Relaxed structures: In0.3125Al0.625Ga0.0625As0.6875Sb0.3125/In0.375Al0.5625Ga0.0625As on InP(110)

Each layer is strained to the substrate's lattice, and an alloy is one quasirandom cell.

Bulk In0.3125Al0.625Ga0.0625As0.6875Sb0.3125, strained in its (110) plane (10 Al, 11 As, 1 Ga, 5 In and 5 Sb atoms), relaxed in r2SCAN+rVV10:
32
Lattice="8.3226 0 0 0 11.77 0 0 0 8.4627" pbc="T T T"
Sb 6.245 4.16 1.047
In 0.07 5.869 1.003
In 4.094 5.867 1.008
As 6.152 10.255 0.995
Ga 4.264 0.094 1.061
In 8.206 0.13 1.073
As 2.081 4.251 1.147
Sb 2.156 10.344 1.103
Al 6.222 8.96 3.076
As 4.164 1.491 3.204
Al 2.105 2.946 3.224
As 0.015 1.58 3.303
Al 6.23 2.865 3.338
Sb -0.001 7.423 3.281
Sb 4.156 7.398 3.299
Al 2.092 8.987 3.341
As 2.09 4.455 5.23
As 2.084 10.492 5.247
Al 0.072 0.102 5.272
Al 4.1 0.096 5.275
As 6.226 4.351 5.314
Sb 6.248 10.354 5.298
Al 4.196 5.774 5.364
Al 8.28 5.777 5.356
Al 6.227 2.824 7.25
As 8.25 1.475 7.277
As 4.239 7.294 7.286
As 8.237 7.311 7.29
In 2.086 8.799 7.256
As 4.245 1.389 7.375
In 2.107 2.908 7.38
Al 6.224 8.759 7.43

A superlattice of the two layers (38 Al, 54 As, 4 Ga, 22 In and 10 Sb atoms), relaxed in r2SCAN:
128
Lattice="8.3226 0 0 0 11.77 0 0 0 33.2648" pbc="T T T"
As 2.083 4.175 1.047
In 0.107 5.881 1.012
In 4.059 5.878 0.965
As 6.144 10.371 1.029
Ga 4.224 0.152 1.104
In 8.243 0.184 1.087
Sb 6.245 4.211 1.072
Sb 2.16 10.334 1.062
Al 6.221 8.973 3.051
As 4.153 1.537 3.235
Al 2.1 2.985 3.213
As 0.019 1.616 3.321
Sb 0.001 7.429 3.296
Sb 4.149 7.4 3.275
Al 2.09 9.002 3.326
Al 6.23 2.9 3.357
As 2.088 4.489 5.218
As 2.083 10.507 5.238
Al 0.069 0.117 5.271
Al 4.099 0.113 5.279
As 6.226 4.372 5.34
Sb 6.244 10.362 5.283
Al 4.198 5.799 5.361
Al 8.276 5.801 5.375
As 8.249 1.483 7.28
Al 6.227 2.837 7.269
As 4.238 7.314 7.285
As 8.235 7.333 7.302
In 2.085 8.82 7.258
As 4.246 1.4 7.38
In 2.107 2.923 7.358
Al 6.222 8.777 7.424
Ga 4.264 0.099 9.524
In 8.213 0.13 9.535
Sb 6.245 4.179 9.529
In 0.071 5.889 9.473
In 4.096 5.89 9.474
As 6.153 10.263 9.456
As 2.084 4.269 9.587
Sb 2.16 10.341 9.59
Al 6.222 8.976 11.542
As 4.163 1.501 11.657
Al 2.105 2.95 11.653
As 0.017 1.588 11.757
Al 6.231 2.868 11.811
Sb -0.001 7.436 11.753
Sb 4.16 7.407 11.779
Al 2.095 9.003 11.849
Al 0.068 0.14 13.743
Al 4.102 0.133 13.739
As 2.091 4.441 13.654
As 6.23 4.326 13.811
Al 4.197 5.754 13.825
Al 8.284 5.761 13.803
Sb 6.247 10.385 13.755
As 2.083 10.519 13.762
As 4.237 7.288 15.733
As 8.243 7.314 15.71
As 8.245 1.471 15.786
In 2.103 2.924 15.818
Al 6.225 2.872 15.82
Al 6.225 8.719 15.835
In 2.092 8.811 15.776
As 4.243 1.385 15.869
As 6.24 4.288 17.824
In 8.287 5.916 17.915
As 6.137 10.113 17.892
Al 4.192 11.65 17.872
In 8.293 11.649 17.888
As 2.081 4.411 17.957
In 4.196 5.917 17.96
As 2.187 10.228 17.986
As 4.176 1.206 19.953
In 2.123 2.837 20.032
In 6.206 2.852 20.002
As 8.318 7.538 19.976
Al 2.111 8.86 20.04
Ga 6.21 8.865 20.041
As 8.317 1.327 20.069
As 4.165 7.428 20.115
In 0.005 5.902 22.039
As 2.197 4.417 22.137
As 6.134 4.424 22.106
Al 4.165 5.908 22.064
As 2.081 10.317 22.054
As 6.243 10.327 22.062
Al 0.003 11.708 22.062
Al 4.161 11.697 22.054
As 0.003 1.528 23.954
Al 6.213 2.874 24.023
As 4.162 7.457 23.965
Al 2.111 8.855 24.04
Al 6.214 8.853 24.048
As 4.163 1.416 24.062
Al 2.113 2.875 24.056
As 0.002 7.564 24.06
As 2.081 4.312 26.044
As 6.242 4.315 26.002
In 4.162 5.908 26.086
In 8.321 5.909 26.084
As 2.192 10.214 26.087
As 6.135 10.217 26.103
In 0.003 11.703 26.071
Al 4.16 11.701 26.081
As 4.159 1.241 28.168
In 2.116 2.883 28.237
In 6.206 2.874 28.18
As 0 7.526 28.155
Al 2.107 8.857 28.157
Ga 6.209 8.859 28.191
As 0 1.352 28.268
As 4.154 7.419 28.252
Al 4.166 5.943 30.232
In 8.311 5.937 30.248
As 2.079 10.306 30.166
As 6.241 10.307 30.227
Al 0.004 11.688 30.232
Al 4.156 11.679 30.236
As 2.189 4.465 30.348
As 6.127 4.458 30.273
As 0.005 1.542 32.086
Al 6.212 2.83 32.109
As 4.166 7.476 32.146
Al 2.104 8.844 32.138
As 4.162 1.43 32.211
Al 2.113 2.874 32.237
As 8.313 7.582 32.289
Al 6.208 8.913 32.267
